Relaxed structures from a DFT study of the etch step (*O)2SiF2 + H2S(g) → (*O)SiF2(SH) + *OH (H2S breaking the Si-O back bond; once the site has reacted with 1 HF) on amorphous SiO2 with 4.1 OH per nm²

They can include metastable forms, forms that only their symmetry keeps from distorting, and reference structures, such as a clean host or a free molecule. Many lattices were held, and may come from another functional. Learned potentials proposed many of the starting structures, and made any amorphous part.

A slab (2 F, 14 H, 59 O, 1 S and 29 Si atoms), relaxed in r2SCAN+rVV10 with the first 34 atoms held:
105
Lattice="12.0481 0 0 -0.1842 12.0409 0 0 0 25" pbc="T T F"
H 6.495 8.504 6
H 1.397 2.37 6.221
H 5.891 4.253 6.189
H 11.44 11.547 6.235
O 0.269 11.591 6.618
O 0.771 2.226 6.933
O 8.161 3.645 7.092
H 10.633 4.226 7.212
Si 6.606 3.958 7.436
Si 6.571 8.685 7.449
Si 0.771 0.764 7.654
O 7.192 10.182 7.744
H 2.94 4.14 7.884
Si 9.444 3.98 8.027
O 5.941 2.668 8.148
O 7.549 7.546 8.092
O 5.076 8.57 8.086
O 2.237 0.405 8.21
O 6.488 5.182 8.481
O 9.145 0.083 8.704
O 11.695 0.874 8.784
O 9.067 5.368 8.81
O 3.884 10.753 8.875
O 9.703 2.679 8.951
Si 7.654 6.183 8.968
Si 7.948 10.878 9.001
Si 3.326 0.06 9.347
Si 10.2 1.178 9.301
Si 4.285 9.267 9.312
O 8.806 9.659 9.647
O 2.968 8.441 9.835
O 6.863 11.426 10.101
O 5.329 9.28 10.562
O 2.308 11.819 10.685
Si 2.948 4.265 9.352
O 2.961 5.864 9.491
Si 5.347 2.518 9.645
O 4.48 1.149 9.658
O 4.32 3.706 10.002
O 1.72 3.568 10.185
O 7.359 6.477 10.525
O 6.604 2.647 10.644
Si 2.863 7.019 10.587
O 10.259 1.032 10.905
Si 9.278 9.539 11.194
O 1.454 6.795 11.356
O 10.826 9.918 11.38
O 4.172 7.027 11.561
Si 1.29 3.241 11.729
Si 7.156 11.56 11.708
O 11.73 3.044 11.793
O 9.013 8.064 11.772
O 9.05 3.14 11.905
Si 4.994 8.395 11.911
Si 10.373 2.191 12.043
Si 7.511 2.574 11.987
Si 7.704 7.125 11.953
O 8.388 10.574 12.07
Si 2.071 0.274 12.158
O 7.746 0.986 12.184
O 2.06 1.899 12.252
O 0.378 11.787 12.345
O 6.439 7.995 12.503
O 1.693 4.524 12.664
Si 11.643 10.421 12.677
Si 1.223 6.077 12.796
O 5.98 11.154 12.754
O 4.023 9.225 12.898
O 8.053 6.032 13.067
O 0.598 9.22 13.068
O 6.696 3.264 13.181
O 2.826 11.604 13.277
O 11.746 6.137 13.363
O 10.415 1.477 13.49
O 2.042 7.054 13.829
H 7.21 3.655 13.916
O 10.642 10.852 13.891
Si 3.448 10.278 13.983
H 4.763 4.055 14.336
Si 1.286 8.425 14.313
H 8.009 9.828 14.332
Si 6.146 11.03 14.379
Si 10.72 0.308 14.553
Si 8.285 6.126 14.673
O 7.157 9.81 14.79
Si 11.306 6.548 14.899
O 9.725 6.826 14.95
O 2.358 9.486 14.908
O 4.67 10.725 14.948
O 6.893 0.358 15.04
O 8.224 4.558 15.09
O 0.049 0.718 15.299
O 0.088 7.919 15.289
H 7.069 7.911 15.328
H 5 5.643 15.426
O 7.13 6.949 15.441
S 4.328 4.485 15.532
O 9.494 0.211 15.608
H 0.353 0.186 16.038
H 8.184 4.256 16.001
O 11.604 5.359 15.952
Si 8.047 0.649 16.121
H 0.461 5.071 16.102
F 8.03 2.188 16.461
F 7.558 11.935 17.464

A slab (2 F, 14 H, 59 O, 1 S and 29 Si atoms), relaxed in r2SCAN+rVV10 with the first 34 atoms held:
105
Lattice="12.0481 0 0 -0.1842 12.0409 0 0 0 25" pbc="T T F"
H 6.495 8.504 6
H 1.397 2.37 6.221
H 5.891 4.253 6.189
H 11.44 11.547 6.235
O 0.269 11.591 6.618
O 0.771 2.226 6.933
O 8.161 3.645 7.092
H 10.633 4.226 7.212
Si 6.606 3.958 7.436
Si 6.571 8.685 7.449
Si 0.771 0.764 7.654
O 7.192 10.182 7.744
H 2.94 4.14 7.884
Si 9.444 3.98 8.027
O 5.941 2.668 8.148
O 7.549 7.546 8.092
O 5.076 8.57 8.086
O 2.237 0.405 8.21
O 6.488 5.182 8.481
O 9.145 0.083 8.704
O 11.695 0.874 8.784
O 9.067 5.368 8.81
O 3.884 10.753 8.875
O 9.703 2.679 8.951
Si 7.654 6.183 8.968
Si 7.948 10.878 9.001
Si 3.326 0.06 9.347
Si 10.2 1.178 9.301
Si 4.285 9.267 9.312
O 8.806 9.659 9.647
O 2.968 8.441 9.835
O 6.863 11.426 10.101
O 5.329 9.28 10.562
O 2.308 11.819 10.685
Si 2.947 4.269 9.35
O 2.97 5.867 9.493
O 4.481 1.15 9.659
Si 5.348 2.519 9.65
O 4.318 3.707 10
O 1.716 3.578 10.185
O 7.34 6.473 10.523
Si 2.869 7.022 10.589
O 6.58 2.665 10.691
O 10.271 1.043 10.906
Si 9.269 9.52 11.196
O 1.453 6.795 11.349
O 10.815 9.907 11.385
O 4.172 7.036 11.57
Si 1.285 3.248 11.727
O 9.02 8.032 11.748
Si 7.147 11.524 11.711
O 11.723 3.064 11.798
O 9.043 3.145 11.909
Si 7.69 7.131 11.948
Si 4.992 8.41 11.92
Si 10.374 2.199 12.043
Si 7.527 2.53 12
O 7.789 0.95 12.144
O 8.367 10.535 12.07
Si 2.058 0.275 12.151
O 2.045 1.9 12.247
O 0.363 11.788 12.318
O 6.441 8.02 12.504
O 1.696 4.526 12.667
Si 11.643 10.417 12.667
Si 1.218 6.079 12.786
O 5.949 11.186 12.752
O 4.01 9.237 12.896
O 8.01 6.032 13.069
O 0.602 9.217 13.057
O 6.759 3.044 13.326
O 2.795 11.606 13.279
O 11.741 6.131 13.352
O 10.416 1.486 13.492
O 2.037 7.045 13.829
H 7.24 3.638 13.944
O 10.672 10.863 13.9
Si 3.441 10.29 13.986
Si 1.286 8.426 14.306
H 6.606 1.425 14.419
Si 6.1 11.215 14.401
Si 10.766 0.322 14.545
Si 8.254 6.17 14.671
Si 11.3 6.548 14.884
O 9.722 6.813 14.938
O 2.353 9.483 14.909
O 7.152 10.086 14.926
H 8.079 10.354 14.946
O 4.639 10.771 14.945
O 6.718 0.625 14.964
O 8.137 4.607 15.104
O 0.102 0.77 15.263
O 0.085 7.914 15.279
H 7.112 8.018 15.298
O 7.148 7.058 15.43
O 9.549 0.192 15.617
O 11.599 5.359 15.945
H 0.44 0.248 15.994
H 8.331 4.248 15.978
H 0.459 5.111 16.131
Si 9.036 0.488 17.105
S 7.972 2.284 17.402
F 7.971 11.302 17.546
F 10.291 0.521 18.073
H 8.763 2.622 18.434

A slab (2 F, 14 H, 59 O, 1 S and 29 Si atoms), relaxed in r2SCAN+rVV10 with the first 34 atoms held:
105
Lattice="12.0481 0 0 -0.1842 12.0409 0 0 0 25" pbc="T T F"
H 6.495 8.504 6
H 1.397 2.37 6.221
H 5.891 4.253 6.189
H 11.44 11.547 6.235
O 0.269 11.591 6.618
O 0.771 2.226 6.933
O 8.161 3.645 7.092
H 10.633 4.226 7.212
Si 6.606 3.958 7.436
Si 6.571 8.685 7.449
Si 0.771 0.764 7.654
O 7.192 10.182 7.744
H 2.94 4.14 7.884
Si 9.444 3.98 8.027
O 5.941 2.668 8.148
O 7.549 7.546 8.092
O 5.076 8.57 8.086
O 2.237 0.405 8.21
O 6.488 5.182 8.481
O 9.145 0.083 8.704
O 11.695 0.874 8.784
O 9.067 5.368 8.81
O 3.884 10.753 8.875
O 9.703 2.679 8.951
Si 7.654 6.183 8.968
Si 7.948 10.878 9.001
Si 3.326 0.06 9.347
Si 10.2 1.178 9.301
Si 4.285 9.267 9.312
O 8.806 9.659 9.647
O 2.968 8.441 9.835
O 6.863 11.426 10.101
O 5.329 9.28 10.562
O 2.308 11.819 10.685
Si 2.956 4.263 9.35
O 2.967 5.863 9.489
Si 5.352 2.514 9.647
O 4.479 1.149 9.658
O 4.328 3.707 10.002
O 1.728 3.568 10.184
O 7.356 6.474 10.526
O 6.609 2.633 10.647
Si 2.866 7.018 10.583
O 10.263 1.031 10.905
Si 9.272 9.533 11.195
O 1.45 6.793 11.344
O 10.817 9.915 11.387
O 4.169 7.028 11.563
Si 1.29 3.236 11.724
Si 7.153 11.561 11.709
O 11.729 3.053 11.779
O 9.012 8.056 11.77
O 9.051 3.141 11.899
Si 4.993 8.396 11.912
Si 10.376 2.195 12.037
Si 7.515 2.569 11.993
Si 7.699 7.123 11.954
O 8.371 10.556 12.074
Si 2.067 0.267 12.159
O 7.763 0.98 12.187
O 2.05 1.892 12.253
O 0.377 11.775 12.345
O 6.439 8.001 12.502
O 1.691 4.519 12.664
Si 11.631 10.419 12.686
Si 1.217 6.071 12.778
O 5.968 11.17 12.754
O 4.019 9.224 12.897
O 8.042 6.038 13.079
O 0.575 9.206 13.08
O 6.699 3.249 13.187
O 2.818 11.595 13.28
O 11.741 6.131 13.351
O 10.434 1.489 13.484
O 2.038 7.037 13.821
H 7.201 3.659 13.916
O 10.63 10.86 13.892
Si 3.441 10.272 13.987
Si 1.286 8.41 14.307
H 7.979 9.836 14.253
Si 6.131 11.044 14.378
Si 10.724 0.321 14.556
Si 8.276 6.149 14.682
O 7.165 9.84 14.779
Si 11.294 6.53 14.884
O 9.725 6.851 14.942
O 2.355 9.466 14.909
O 4.661 10.718 14.951
O 6.855 0.374 15.057
O 8.225 4.583 15.111
O 0.034 0.705 15.336
O 0.101 7.886 15.3
H 7.069 7.942 15.33
O 7.141 6.983 15.458
O 9.466 0.233 15.58
O 11.558 5.326 15.931
H 8.284 4.284 16.021
H 0.375 4.918 16.005
H 0.239 0.125 16.092
Si 8.029 0.657 16.115
F 7.999 2.192 16.479
H 11.779 9.421 16.863
F 7.58 11.922 17.459
H 10.416 10.595 17.585
S 11.746 10.464 17.712

A slab (2 F, 14 H, 59 O, 1 S and 29 Si atoms), relaxed in r2SCAN+rVV10 with the first 34 atoms held:
105
Lattice="12.0481 0 0 -0.1842 12.0409 0 0 0 25" pbc="T T F"
H 6.495 8.504 6
H 1.397 2.37 6.221
H 5.891 4.253 6.189
H 11.44 11.547 6.235
O 0.269 11.591 6.618
O 0.771 2.226 6.933
O 8.161 3.645 7.092
H 10.633 4.226 7.212
Si 6.606 3.958 7.436
Si 6.571 8.685 7.449
Si 0.771 0.764 7.654
O 7.192 10.182 7.744
H 2.94 4.14 7.884
Si 9.444 3.98 8.027
O 5.941 2.668 8.148
O 7.549 7.546 8.092
O 5.076 8.57 8.086
O 2.237 0.405 8.21
O 6.488 5.182 8.481
O 9.145 0.083 8.704
O 11.695 0.874 8.784
O 9.067 5.368 8.81
O 3.884 10.753 8.875
O 9.703 2.679 8.951
Si 7.654 6.183 8.968
Si 7.948 10.878 9.001
Si 3.326 0.06 9.347
Si 10.2 1.178 9.301
Si 4.285 9.267 9.312
O 8.806 9.659 9.647
O 2.968 8.441 9.835
O 6.863 11.426 10.101
O 5.329 9.28 10.562
O 2.308 11.819 10.685
Si 2.949 4.265 9.353
O 2.964 5.864 9.497
Si 5.348 2.515 9.645
O 4.48 1.148 9.657
O 4.32 3.703 10.002
O 1.718 3.576 10.189
O 7.363 6.474 10.527
O 6.608 2.64 10.64
Si 2.864 7.021 10.589
O 10.26 1.03 10.905
Si 9.28 9.537 11.193
O 1.45 6.802 11.354
O 10.828 9.916 11.373
O 4.168 7.032 11.569
Si 1.285 3.243 11.731
Si 7.158 11.561 11.707
O 11.726 3.042 11.798
O 9.017 8.062 11.775
O 9.049 3.141 11.902
Si 4.996 8.399 11.914
Si 10.369 2.186 12.046
Si 7.511 2.572 11.987
Si 7.706 7.125 11.955
O 8.383 10.566 12.07
Si 2.073 0.277 12.158
O 7.754 0.984 12.182
O 2.06 1.903 12.252
O 0.378 11.795 12.34
O 6.442 7.997 12.502
O 1.678 4.529 12.669
Si 11.643 10.428 12.668
Si 1.208 6.082 12.789
O 5.98 11.162 12.754
O 4.032 9.233 12.902
O 8.054 6.036 13.078
O 0.604 9.229 13.058
O 6.689 3.256 13.177
O 11.725 6.151 13.349
O 2.828 11.606 13.274
O 10.402 1.475 13.492
O 2.023 7.048 13.837
H 7.193 3.667 13.903
O 10.633 10.858 13.87
Si 3.45 10.286 13.987
Si 1.287 8.442 14.307
H 7.993 9.825 14.287
Si 6.144 11.038 14.377
Si 10.737 0.299 14.556
Si 8.269 6.131 14.683
O 7.162 9.822 14.785
Si 11.313 6.574 14.884
O 2.37 9.479 14.907
O 6.893 0.363 15.047
O 9.731 6.787 14.968
O 4.671 10.736 14.951
O 8.199 4.564 15.123
O 0.086 0.557 15.314
O 0.08 7.945 15.282
H 7.062 7.928 15.329
O 7.142 6.97 15.462
O 9.505 0.25 15.614
O 11.728 5.399 15.939
H 8.053 4.296 16.033
Si 8.049 0.639 16.124
H 0.066 1.162 16.077
H 0.527 5.511 16.38
F 8.008 2.173 16.515
H 11.185 3.57 16.973
F 7.578 11.906 17.462
S 11.549 2.589 17.818
H 10.292 2.144 17.96

A slab (2 F, 14 H, 59 O, 1 S and 29 Si atoms), relaxed in r2SCAN+rVV10 with the first 34 atoms held:
105
Lattice="12.0481 0 0 -0.1842 12.0409 0 0 0 25" pbc="T T F"
H 6.495 8.504 6
H 1.397 2.37 6.221
H 5.891 4.253 6.189
H 11.44 11.547 6.235
O 0.269 11.591 6.618
O 0.771 2.226 6.933
O 8.161 3.645 7.092
H 10.633 4.226 7.212
Si 6.606 3.958 7.436
Si 6.571 8.685 7.449
Si 0.771 0.764 7.654
O 7.192 10.182 7.744
H 2.94 4.14 7.884
Si 9.444 3.98 8.027
O 5.941 2.668 8.148
O 7.549 7.546 8.092
O 5.076 8.57 8.086
O 2.237 0.405 8.21
O 6.488 5.182 8.481
O 9.145 0.083 8.704
O 11.695 0.874 8.784
O 9.067 5.368 8.81
O 3.884 10.753 8.875
O 9.703 2.679 8.951
Si 7.654 6.183 8.968
Si 7.948 10.878 9.001
Si 3.326 0.06 9.347
Si 10.2 1.178 9.301
Si 4.285 9.267 9.312
O 8.806 9.659 9.647
O 2.968 8.441 9.835
O 6.863 11.426 10.101
O 5.329 9.28 10.562
O 2.308 11.819 10.685
Si 2.959 4.262 9.349
O 2.969 5.861 9.484
Si 5.35 2.514 9.644
O 4.476 1.15 9.659
O 4.331 3.708 10.002
O 1.735 3.55 10.177
O 7.365 6.469 10.529
O 6.61 2.625 10.636
Si 2.865 7.016 10.579
O 10.261 1.037 10.906
Si 9.265 9.54 11.201
O 1.446 6.794 11.327
O 10.8 9.951 11.418
O 4.171 7.023 11.556
Si 1.291 3.244 11.719
Si 7.144 11.566 11.708
O 11.728 3.059 11.769
O 9.014 8.061 11.773
O 9.04 3.156 11.882
Si 4.993 8.39 11.91
Si 10.367 2.215 12.023
Si 7.509 2.571 11.984
Si 7.707 7.118 11.959
O 8.352 10.552 12.081
Si 2.069 0.264 12.158
O 7.766 0.983 12.185
O 2.039 1.893 12.273
O 0.374 11.798 12.377
O 6.439 7.989 12.501
O 1.692 4.528 12.646
Si 11.611 10.447 12.723
O 5.952 11.186 12.747
Si 1.206 6.081 12.768
O 4.021 9.224 12.892
O 8.065 6.035 13.083
O 0.539 9.232 13.126
O 6.681 3.25 13.169
O 11.722 6.153 13.301
O 2.809 11.589 13.286
O 10.415 1.531 13.484
O 2.026 7.055 13.797
H 7.173 3.67 13.901
O 10.616 10.925 13.926
Si 3.429 10.254 13.991
H 7.957 9.827 14.217
Si 1.256 8.401 14.335
Si 6.116 11.04 14.37
Si 10.682 0.379 14.579
Si 8.274 6.113 14.693
O 7.155 9.838 14.76
Si 11.332 6.46 14.875
O 2.349 9.452 14.912
O 4.651 10.713 14.949
H 0.637 1.269 15.044
O 9.748 6.715 15.006
O 6.844 0.369 15.051
O 8.145 4.544 15.123
O 0.077 7.845 15.302
H 7.086 7.929 15.34
O 11.99 0.759 15.468
O 7.155 6.97 15.465
O 9.451 0.325 15.622
O 11.864 5.205 15.722
H 7.958 4.29 16.03
Si 7.981 0.639 16.148
H 11.412 4.788 16.474
F 7.878 2.159 16.581
H 11.359 2.208 17.184
F 7.533 11.848 17.452
H 9.671 2.883 17.855
S 10.967 3.149 18.066

A slab (2 F, 14 H, 59 O, 1 S and 29 Si atoms), relaxed in r2SCAN+rVV10 with the first 34 atoms held:
105
Lattice="12.0481 0 0 -0.1842 12.0409 0 0 0 25" pbc="T T F"
H 6.495 8.504 6
H 1.397 2.37 6.221
H 5.891 4.253 6.189
H 11.44 11.547 6.235
O 0.269 11.591 6.618
O 0.771 2.226 6.933
O 8.161 3.645 7.092
H 10.633 4.226 7.212
Si 6.606 3.958 7.436
Si 6.571 8.685 7.449
Si 0.771 0.764 7.654
O 7.192 10.182 7.744
H 2.94 4.14 7.884
Si 9.444 3.98 8.027
O 5.941 2.668 8.148
O 7.549 7.546 8.092
O 5.076 8.57 8.086
O 2.237 0.405 8.21
O 6.488 5.182 8.481
O 9.145 0.083 8.704
O 11.695 0.874 8.784
O 9.067 5.368 8.81
O 3.884 10.753 8.875
O 9.703 2.679 8.951
Si 7.654 6.183 8.968
Si 7.948 10.878 9.001
Si 3.326 0.06 9.347
Si 10.2 1.178 9.301
Si 4.285 9.267 9.312
O 8.806 9.659 9.647
O 2.968 8.441 9.835
O 6.863 11.426 10.101
O 5.329 9.28 10.562
O 2.308 11.819 10.685
Si 2.95 4.264 9.351
O 2.964 5.863 9.492
Si 5.349 2.516 9.645
O 4.48 1.149 9.658
O 4.323 3.705 10.003
O 1.722 3.565 10.182
O 7.36 6.475 10.526
O 6.608 2.64 10.642
Si 2.863 7.019 10.586
O 10.26 1.033 10.905
Si 9.276 9.538 11.195
O 1.45 6.797 11.349
O 10.821 9.922 11.383
O 4.17 7.027 11.563
Si 1.29 3.241 11.726
Si 7.154 11.561 11.708
O 11.729 3.047 11.789
O 9.013 8.063 11.773
O 9.048 3.142 11.906
Si 4.995 8.395 11.911
Si 10.373 2.194 12.041
Si 7.511 2.572 11.988
Si 7.706 7.122 11.954
O 8.38 10.567 12.073
Si 2.07 0.273 12.158
O 7.753 0.984 12.185
O 2.059 1.898 12.252
O 0.377 11.789 12.344
O 6.439 7.992 12.502
O 1.695 4.525 12.657
Si 11.639 10.425 12.68
Si 1.219 6.077 12.788
O 5.974 11.162 12.753
O 4.025 9.225 12.899
O 8.056 6.031 13.07
O 0.592 9.223 13.07
O 6.684 3.261 13.173
O 2.822 11.6 13.277
O 11.742 6.134 13.355
O 10.42 1.483 13.489
O 2.039 7.054 13.821
H 7.183 3.656 13.916
O 10.639 10.859 13.893
Si 3.445 10.275 13.985
H 4.614 4.017 14.344
Si 1.281 8.423 14.311
H 7.992 9.826 14.29
Si 6.14 11.034 14.378
Si 10.717 0.314 14.555
Si 8.279 6.122 14.677
O 7.158 9.817 14.781
Si 11.313 6.534 14.897
O 2.356 9.479 14.908
O 4.665 10.724 14.949
O 6.885 0.361 15.045
O 9.73 6.795 14.962
O 8.189 4.557 15.102
O 0.046 0.72 15.304
H 4.96 5.652 15.327
O 0.085 7.912 15.286
H 7.08 7.928 15.318
O 7.133 6.966 15.436
S 4.289 4.51 15.55
O 9.488 0.223 15.606
O 11.642 5.344 15.941
H 8.108 4.268 16.015
H 0.334 0.201 16.059
Si 8.039 0.642 16.127
H 0.507 5.083 16.088
F 8.009 2.177 16.486
F 7.559 11.906 17.459

A slab (2 F, 14 H, 59 O, 1 S and 29 Si atoms), relaxed in r2SCAN+rVV10 with the first 34 atoms held:
105
Lattice="12.0481 0 0 -0.1842 12.0409 0 0 0 25" pbc="T T F"
H 6.495 8.504 6
H 1.397 2.37 6.221
H 5.891 4.253 6.189
H 11.44 11.547 6.235
O 0.269 11.591 6.618
O 0.771 2.226 6.933
O 8.161 3.645 7.092
H 10.633 4.226 7.212
Si 6.606 3.958 7.436
Si 6.571 8.685 7.449
Si 0.771 0.764 7.654
O 7.192 10.182 7.744
H 2.94 4.14 7.884
Si 9.444 3.98 8.027
O 5.941 2.668 8.148
O 7.549 7.546 8.092
O 5.076 8.57 8.086
O 2.237 0.405 8.21
O 6.488 5.182 8.481
O 9.145 0.083 8.704
O 11.695 0.874 8.784
O 9.067 5.368 8.81
O 3.884 10.753 8.875
O 9.703 2.679 8.951
Si 7.654 6.183 8.968
Si 7.948 10.878 9.001
Si 3.326 0.06 9.347
Si 10.2 1.178 9.301
Si 4.285 9.267 9.312
O 8.806 9.659 9.647
O 2.968 8.441 9.835
O 6.863 11.426 10.101
O 5.329 9.28 10.562
O 2.308 11.819 10.685
Si 2.947 4.267 9.35
O 2.969 5.866 9.493
Si 5.347 2.519 9.649
O 4.483 1.149 9.66
O 4.318 3.706 10.001
O 1.717 3.573 10.184
O 7.339 6.471 10.525
Si 2.871 7.021 10.589
O 6.581 2.669 10.688
O 10.268 1.041 10.905
Si 9.265 9.519 11.198
O 1.455 6.793 11.348
O 10.814 9.895 11.393
O 4.174 7.035 11.568
Si 1.287 3.243 11.726
Si 7.148 11.528 11.711
O 11.725 3.062 11.797
O 9.013 8.032 11.75
O 9.047 3.147 11.905
Si 4.99 8.41 11.92
Si 10.376 2.197 12.041
Si 7.531 2.54 11.996
Si 7.684 7.13 11.951
O 8.37 10.543 12.066
Si 2.053 0.267 12.153
O 7.778 0.958 12.153
O 2.04 1.893 12.249
O 0.361 11.773 12.316
O 6.439 8.025 12.506
O 1.702 4.521 12.665
Si 11.639 10.404 12.677
O 5.946 11.19 12.748
Si 1.224 6.074 12.784
O 4.005 9.235 12.893
O 7.994 6.033 13.079
O 0.592 9.204 13.078
O 6.763 3.076 13.316
O 11.747 6.124 13.349
O 2.79 11.599 13.281
O 10.409 1.48 13.487
O 2.045 7.036 13.827
H 7.242 3.662 13.942
O 10.669 10.862 13.907
Si 3.436 10.282 13.987
H 6.491 1.54 14.342
Si 1.289 8.409 14.318
Si 6.07 11.29 14.393
Si 10.785 0.323 14.539
Si 8.244 6.206 14.68
O 6.557 0.751 14.914
Si 11.299 6.529 14.882
O 9.726 6.819 14.926
O 2.356 9.471 14.914
O 4.637 10.768 14.941
O 7.194 10.276 14.987
O 0.137 0.784 15.22
O 8.07 4.67 15.188
H 8.06 10.666 15.171
O 0.1 7.88 15.296
H 7.169 8.11 15.253
O 7.157 7.153 15.396
O 9.604 0.217 15.67
H 8.584 4.288 15.906
O 11.552 5.315 15.924
H 0.458 0.309 15.991
H 0.393 5.002 16.1
F 9.323 2.595 16.637
H 6.867 0.732 16.963
Si 9.327 1.051 17.03
F 10.566 0.867 17.995
S 7.618 0.488 18.062

A slab (2 F, 14 H, 59 O, 1 S and 29 Si atoms), relaxed in r2SCAN+rVV10 with the first 34 atoms held:
105
Lattice="12.0481 0 0 -0.1842 12.0409 0 0 0 25" pbc="T T F"
H 6.495 8.504 6
H 1.397 2.37 6.221
H 5.891 4.253 6.189
H 11.44 11.547 6.235
O 0.269 11.591 6.618
O 0.771 2.226 6.933
O 8.161 3.645 7.092
H 10.633 4.226 7.212
Si 6.606 3.958 7.436
Si 6.571 8.685 7.449
Si 0.771 0.764 7.654
O 7.192 10.182 7.744
H 2.94 4.14 7.884
Si 9.444 3.98 8.027
O 5.941 2.668 8.148
O 7.549 7.546 8.092
O 5.076 8.57 8.086
O 2.237 0.405 8.21
O 6.488 5.182 8.481
O 9.145 0.083 8.704
O 11.695 0.874 8.784
O 9.067 5.368 8.81
O 3.884 10.753 8.875
O 9.703 2.679 8.951
Si 7.654 6.183 8.968
Si 7.948 10.878 9.001
Si 3.326 0.06 9.347
Si 10.2 1.178 9.301
Si 4.285 9.267 9.312
O 8.806 9.659 9.647
O 2.968 8.441 9.835
O 6.863 11.426 10.101
O 5.329 9.28 10.562
O 2.308 11.819 10.685
Si 2.95 4.266 9.348
O 2.968 5.864 9.491
Si 5.346 2.518 9.647
O 4.481 1.15 9.659
O 4.321 3.708 10.001
O 1.722 3.559 10.175
O 7.343 6.466 10.528
Si 2.869 7.02 10.587
O 6.585 2.663 10.678
O 10.267 1.047 10.907
Si 9.258 9.521 11.202
O 1.453 6.79 11.342
O 10.802 9.905 11.41
O 4.173 7.033 11.566
Si 1.29 3.24 11.718
Si 7.142 11.532 11.711
O 11.725 3.07 11.789
O 9.012 8.033 11.753
O 9.041 3.159 11.894
Si 4.988 8.409 11.92
Si 10.371 2.212 12.033
Si 7.529 2.541 11.987
Si 7.686 7.128 11.954
O 8.356 10.539 12.069
Si 2.05 0.26 12.154
O 7.783 0.961 12.154
O 2.03 1.888 12.259
O 0.355 11.776 12.31
O 6.436 8.018 12.508
O 1.711 4.516 12.651
Si 11.626 10.418 12.695
O 5.932 11.204 12.74
Si 1.223 6.065 12.777
O 4.004 9.233 12.893
O 8.01 6.037 13.086
O 0.566 9.212 13.103
O 6.745 3.08 13.297
O 11.735 6.1 13.321
O 2.782 11.588 13.281
O 10.399 1.522 13.494
O 2.028 7.038 13.819
H 7.205 3.672 13.932
O 10.659 10.898 13.92
Si 3.427 10.272 13.994
H 6.453 1.569 14.303
Si 1.274 8.405 14.328
Si 6.05 11.313 14.385
Si 10.793 0.358 14.544
Si 8.247 6.181 14.691
O 6.498 0.787 14.889
Si 11.341 6.477 14.867
O 2.357 9.452 14.918
O 4.633 10.762 14.94
O 9.758 6.695 14.983
O 7.199 10.33 14.985
O 0.18 0.676 15.229
O 7.983 4.654 15.194
H 7.22 8.127 15.242
H 8.056 10.738 15.169
H 0.46 1.59 15.325
O 0.081 7.859 15.298
O 7.201 7.173 15.404
O 9.617 0.29 15.684
O 11.83 5.227 15.785
H 8.515 4.225 15.873
F 9.462 2.686 16.601
H -0.017 5.39 16.709
H 6.869 0.9 16.823
Si 9.339 1.147 17.029
S 7.549 0.729 17.984
F 10.506 0.93 18.067

A slab (2 F, 14 H, 59 O, 1 S and 29 Si atoms), relaxed in r2SCAN+rVV10 with the first 34 atoms held:
105
Lattice="12.0481 0 0 -0.1842 12.0409 0 0 0 25" pbc="T T F"
H 6.495 8.504 6
H 1.397 2.37 6.221
H 5.891 4.253 6.189
H 11.44 11.547 6.236
O 0.269 11.59 6.618
O 0.771 2.226 6.933
O 8.161 3.645 7.092
H 10.634 4.226 7.212
Si 6.606 3.958 7.436
Si 6.571 8.685 7.449
Si 0.771 0.764 7.654
O 7.192 10.182 7.744
H 2.94 4.14 7.884
Si 9.444 3.98 8.027
O 5.941 2.668 8.148
O 7.549 7.546 8.092
O 5.076 8.57 8.086
O 2.237 0.405 8.21
O 6.488 5.182 8.481
O 9.145 0.083 8.704
O 11.695 0.874 8.784
O 9.067 5.368 8.81
O 3.884 10.753 8.875
O 9.703 2.679 8.951
Si 7.654 6.183 8.968
Si 7.948 10.878 9
Si 3.326 0.06 9.346
Si 10.2 1.178 9.301
Si 4.285 9.267 9.312
O 8.806 9.659 9.647
O 2.968 8.441 9.835
O 6.863 11.426 10.101
O 5.329 9.28 10.562
O 2.308 11.819 10.685
Si 2.945 4.268 9.351
O 2.968 5.866 9.494
O 4.483 1.149 9.661
Si 5.347 2.52 9.65
O 4.315 3.705 10.002
O 1.714 3.574 10.185
O 7.342 6.472 10.525
Si 2.87 7.021 10.59
O 6.581 2.672 10.689
O 10.267 1.041 10.905
Si 9.269 9.52 11.196
O 1.456 6.796 11.351
O 10.819 9.895 11.386
O 4.174 7.035 11.569
Si 1.286 3.244 11.728
Si 7.15 11.528 11.709
O 11.724 3.058 11.804
O 9.015 8.035 11.752
O 9.047 3.145 11.911
Si 4.991 8.41 11.92
Si 10.374 2.192 12.046
Si 7.529 2.54 11.999
Si 7.687 7.132 11.951
O 8.376 10.547 12.065
Si 2.055 0.27 12.152
O 7.777 0.958 12.152
O 2.044 1.895 12.248
O 0.363 11.778 12.318
O 6.44 8.026 12.505
O 1.699 4.522 12.666
Si 11.644 10.405 12.67
O 5.949 11.185 12.746
Si 1.222 6.075 12.786
O 4.006 9.235 12.894
O 7.998 6.037 13.08
O 0.604 9.208 13.066
O 6.76 3.07 13.32
O 11.744 6.13 13.349
O 2.794 11.602 13.28
O 10.406 1.471 13.491
O 2.044 7.037 13.83
H 7.234 3.66 13.946
O 10.672 10.851 13.902
Si 3.439 10.285 13.986
Si 1.29 8.416 14.313
H 6.516 1.52 14.354
Si 6.079 11.275 14.39
Si 10.777 0.309 14.541
Si 8.242 6.208 14.683
O 6.591 0.727 14.92
Si 11.304 6.537 14.884
O 9.728 6.805 14.94
O 2.357 9.476 14.913
O 4.641 10.769 14.941
O 7.192 10.243 14.975
O 0.122 0.771 15.235
O 8.052 4.67 15.18
H 8.064 10.623 15.152
O 0.094 7.898 15.287
H 7.174 8.119 15.254
O 7.162 7.161 15.398
O 9.587 0.185 15.661
H 8.516 4.289 15.932
O 11.587 5.334 15.932
H 0.432 0.3 16.013
H 0.439 5.074 16.136
F 9.138 2.525 16.657
H 6.801 0.587 17.042
Si 9.257 0.983 17.029
F 10.514 0.866 17.983
S 7.609 0.289 18.083
